Relaxed surfaces of Na2NbBiO6 (R-3)

Miller indices refer to the conventional cell with roughly a = 5.5 Å, c = 31.5 Å. A slab's termination, or an adsorbate's site, needn't be the most stable one. Unless it was free, the lattice is the bulk crystal's, which may come from another functional.

A (0001) slab (2 Bi, 4 Na, 2 Nb and 12 O atoms), relaxed in r2SCAN with the first 8 atoms held:
20
Lattice="5.4564 0 0 -2.7282 4.7254 0 0 0 24.5125" pbc="T T F"
O 3.298 0.037 10.671
O 1.112 1.851 10.671
O 3.775 2.837 10.671
Na 0 0 11.706
Na 2.728 1.575 12.51
O -0.688 1.491 13.606
O 1.781 3.384 13.606
O -1.093 4.576 13.606
Na 0 0 7.75
O -1.052 1.868 8.46
O 1.636 2.881 8.46
O -0.585 4.702 8.46
Nb 2.728 1.575 9.293
Nb 0 3.15 9.821
Bi 0 3.15 14.692
Bi 0 0 14.931
O 0.677 1.631 16.008
O -1.654 3.324 16.008
O 0.978 4.496 16.008
Na 2.728 1.575 16.833

A (01-18) slab (8 Bi, 16 Na, 8 Nb and 48 O atoms), relaxed in r2SCAN:
80
Lattice="5.4564 0 0 0 16.3997 0 0 0 26.554" pbc="T T F"
O 1.644 5.574 7.335
O 1.501 13.366 7.793
O 4.537 4.661 7.999
O 0.503 8.43 7.972
O 0.413 16.041 8.142
Bi 0.064 6.545 8.345
O 4.363 12.644 8.26
Na 5.446 2.476 8.45
Na 0.021 10.611 8.628
Nb 0.025 14.401 8.747
Na 2.567 0.266 8.942
Bi 2.745 5.01 8.991
Na 2.576 8.869 9.03
Nb 2.729 12.943 9.138
O 2.125 2.982 9.166
O 3.677 6.906 9.274
O 2.162 11.139 9.512
O 3.689 14.736 9.46
O 1.112 5.942 10.026
O 1.088 14.031 10.222
O 4.369 1.611 10.316
O 4.353 9.827 10.608
O 3.444 4.598 10.972
O 1.776 0.734 11.104
Bi 2.734 2.659 11.203
O 3.303 12.641 11.186
O 1.686 9.037 11.253
Nb 2.717 10.885 11.548
Na 2.744 6.96 11.608
Na 2.709 15.006 11.647
Na 0.007 5.266 11.934
Bi 5.45 1.199 12.072
Nb 5.453 9.346 12.066
Na 5.413 13.253 12.096
O 0.948 3.122 12.164
O 4.879 7.584 12.435
O 1.04 11.188 12.391
O 4.768 15.667 12.464
O 3.815 2.235 12.942
O 3.843 10.416 13.003
O 1.614 6.228 13.551
O 1.641 14.409 13.612
O 0.688 0.977 14.09
O 0.578 9.059 14.119
O 4.416 5.455 14.163
O 4.509 13.522 14.39
Na 0.044 3.391 14.458
Nb 0.004 7.298 14.488
Bi 0.007 15.445 14.482
Na 5.449 11.378 14.62
Na 2.747 1.638 14.907
Na 2.712 9.684 14.946
Nb 2.739 5.758 15.006
O 3.77 7.607 15.301
O 2.153 4.003 15.368
Bi 2.722 13.985 15.351
O 3.681 15.91 15.45
O 2.013 12.046 15.582
O 1.104 6.817 15.946
O 1.087 15.033 16.238
O 4.368 2.613 16.332
O 4.344 10.702 16.528
O 3.294 5.505 17.042
O 1.767 1.908 17.094
O 1.78 9.737 17.28
Nb 2.727 3.7 17.416
O 3.331 13.661 17.388
Na 2.881 7.775 17.524
Bi 2.711 11.633 17.563
Na 2.89 16.378 17.612
Nb 5.431 2.243 17.807
Na 5.435 6.033 17.926
Na 0.01 14.168 18.104
Bi 5.392 10.099 18.209
O 1.094 4 18.294
O 5.043 0.603 18.412
O 4.953 8.214 18.582
O 0.919 11.983 18.555
O 3.955 3.277 18.761
O 3.813 11.07 19.219

A (0 1 -1 11) slab (10 Bi, 20 Na, 10 Nb and 60 O atoms), relaxed in r2SCAN with the first 42 atoms held:
100
Lattice="5.4564 0 0 2.7282 20.2575 0 0 0 28.4119" pbc="T T F"
O 4.409 1.162 11.734
Na 2.728 19.268 11.827
O 6.403 15.389 11.956
Na 5.456 17.505 11.955
O 6.026 4.774 12.148
Nb 5.456 2.97 12.283
O 1.635 10.176 12.307
Nb 2.728 1.318 12.596
O 3.822 14.37 12.573
O 4.887 19.772 12.731
Na 5.456 7.042 12.924
O 4.509 9.157 12.924
O 3.775 3.127 13.146
Na 2.728 5.278 13.053
Bi 5.456 11.01 13.394
O 6.144 12.967 13.423
O 1.112 2.283 13.657
O 7.073 18.221 13.671
O 2.04 7.537 13.905
Bi 2.728 9.495 13.933
O 4.409 17.378 14.182
Na 5.456 15.226 14.275
O 3.675 11.348 14.404
Na 2.728 13.463 14.404
O 3.298 0.732 14.596
Nb 5.456 19.186 14.732
O 4.363 6.134 14.755
O 6.55 10.329 15.021
Nb 2.728 17.534 15.044
O 2.159 15.731 15.18
Na 2.728 3 15.372
O 1.781 5.115 15.372
Na 5.456 1.237 15.501
O 3.775 19.343 15.594
Bi 2.728 6.968 15.843
O 3.416 8.926 15.871
O 4.345 14.18 16.119
O 6.568 18.499 16.105
O 4.769 3.496 16.353
Bi 5.456 5.453 16.382
O 7.138 13.336 16.63
Na 2.728 11.185 16.723
O 7.067 18.573 7.481
O 4.478 17.613 7.965
Na 5.396 15.541 8.231
O 3.182 1.052 8.445
Bi 5.484 19.391 8.602
O 4.25 6.013 8.904
O 7.516 15.79 8.955
Bi 2.707 17.775 9.049
O 1.658 5.204 9.273
Na 2.733 3.105 9.396
Na 5.283 1.321 9.519
O 3.647 19.609 9.591
O 3.163 8.632 9.708
O 4.407 14.273 9.847
Nb 2.779 6.899 9.997
Nb 5.476 5.362 10.168
O 6.524 18.556 10.189
O 4.905 3.526 10.283
Na 2.74 11.078 10.513
O 7.227 13.206 10.471
Na 5.298 9.108 10.701
O 0.986 7.104 10.75
Bi 2.728 15.074 10.868
O 3.429 17.047 10.939
O 1.624 2.021 11.225
O 3.839 6.313 11.394
O 4.802 11.562 11.416
Bi 5.454 13.557 11.494
Na 5.431 9.46 16.791
O 6.398 7.302 16.851
O 3.287 16.975 17.058
O 1.622 2.027 17.152
Nb 2.717 15.141 17.164
O 3.812 6.275 17.478
Nb 5.459 13.537 17.522
O 4.847 11.737 17.6
O 4.514 0.981 17.776
Na 2.877 19.239 17.794
Na 5.443 17.454 17.897
O 6.493 15.354 17.993
Bi 5.443 2.833 18.289
O 1.59 10.137 18.344
O 6.081 4.844 18.372
O 3.789 14.461 18.551
Bi 2.667 1.216 18.742
O 4.971 19.549 18.883
O 4.449 9.359 18.959
Na 5.605 7.366 19.071
O 3.653 3.039 19.328
Na 2.716 5.255 19.257
O 6.035 12.903 19.452
Nb 5.434 11.092 19.562
Nb 2.668 9.55 19.735
O 1.085 2.047 19.863
O 2.293 7.821 20.039
Na 2.714 13.244 20.186
O 3.791 11.236 20.468
O 6.655 10.435 20.832

A (1 0 -1 10) slab (8 Bi, 16 Na, 8 Nb and 48 O atoms), relaxed in r2SCAN:
80
Lattice="5.4564 0 0 0 18.9279 0 0 0 25.2926" pbc="T T F"
O 3.697 16.907 7.279
O 1.079 7.863 7.799
O 0.976 17.779 7.796
Na 0.017 0.853 8.171
O 3.793 8.562 8.204
O 4.898 14.121 8.248
Bi 5.36 16.027 8.179
O 2.243 5.253 8.305
Na 2.659 10.473 8.38
Nb 2.558 6.973 8.658
O 3.305 0.575 8.758
Bi 2.68 17.448 9.023
O 0.548 10.194 9.127
Na 0.173 4.581 9.251
Nb 5.32 8.204 9.299
O 1.656 15.649 9.344
Na 2.873 13.744 9.367
O 4.368 6.542 9.593
O 0.906 2.218 9.881
O 4.427 16.683 9.937
O 1.624 7.325 10.238
O 3.716 11.667 10.154
Bi 2.684 1.361 10.575
O 3.793 3.154 10.583
Nb 5.403 10.986 10.726
O 1.11 12.508 10.76
O 1.949 18.314 10.803
Na 0.051 14.545 10.909
Na 2.818 5.155 10.995
O 4.851 9.013 11.011
O 0.695 4.538 11.65
O 3.346 13.963 11.698
O 4.331 0.75 11.79
Bi 5.411 2.534 11.807
Na 5.427 17.604 11.843
Na 2.774 8.346 12.01
O 1.593 10.392 12.032
Nb 2.681 11.93 12.042
O 1.74 1.714 12.467
O 4.379 11.243 12.565
O 1.078 15.55 12.727
O 3.716 6.15 12.826
Nb 2.776 14.863 13.251
O 3.863 16.4 13.261
Na 2.683 18.447 13.283
Na 0.03 9.189 13.449
Bi 0.045 5.331 13.485
O 1.125 7.114 13.502
O 4.761 3.326 13.643
O 2.111 12.83 13.594
Na 2.639 2.71 14.298
O 0.605 17.779 14.282
Na 5.405 12.247 14.383
O 3.507 8.479 14.49
O 4.346 14.284 14.532
Nb 0.054 15.806 14.567
O 1.664 4.711 14.71
Bi 2.772 6.503 14.718
O 3.832 0.539 15.054
O 1.74 15.125 15.139
O 4.551 5.647 15.412
O 1.03 10.11 15.355
O 1.088 1.322 15.7
O 3.8 11.143 15.949
Na 2.584 13.049 15.926
Na 5.284 3.284 16.042
Nb 0.136 18.589 15.993
O 4.908 16.599 16.166
Bi 2.777 9.345 16.269
O 2.152 7.289 16.535
Nb 2.898 0.892 16.635
Na 2.798 16.32 16.912
O 3.214 2.612 16.988
O 0.559 12.671 17.045
Na 5.439 7.011 17.121
Bi 0.096 10.765 17.113
O 1.664 18.23 17.088
O 4.378 0.001 17.494
O 4.48 9.013 17.496
O 1.76 9.885 18.014
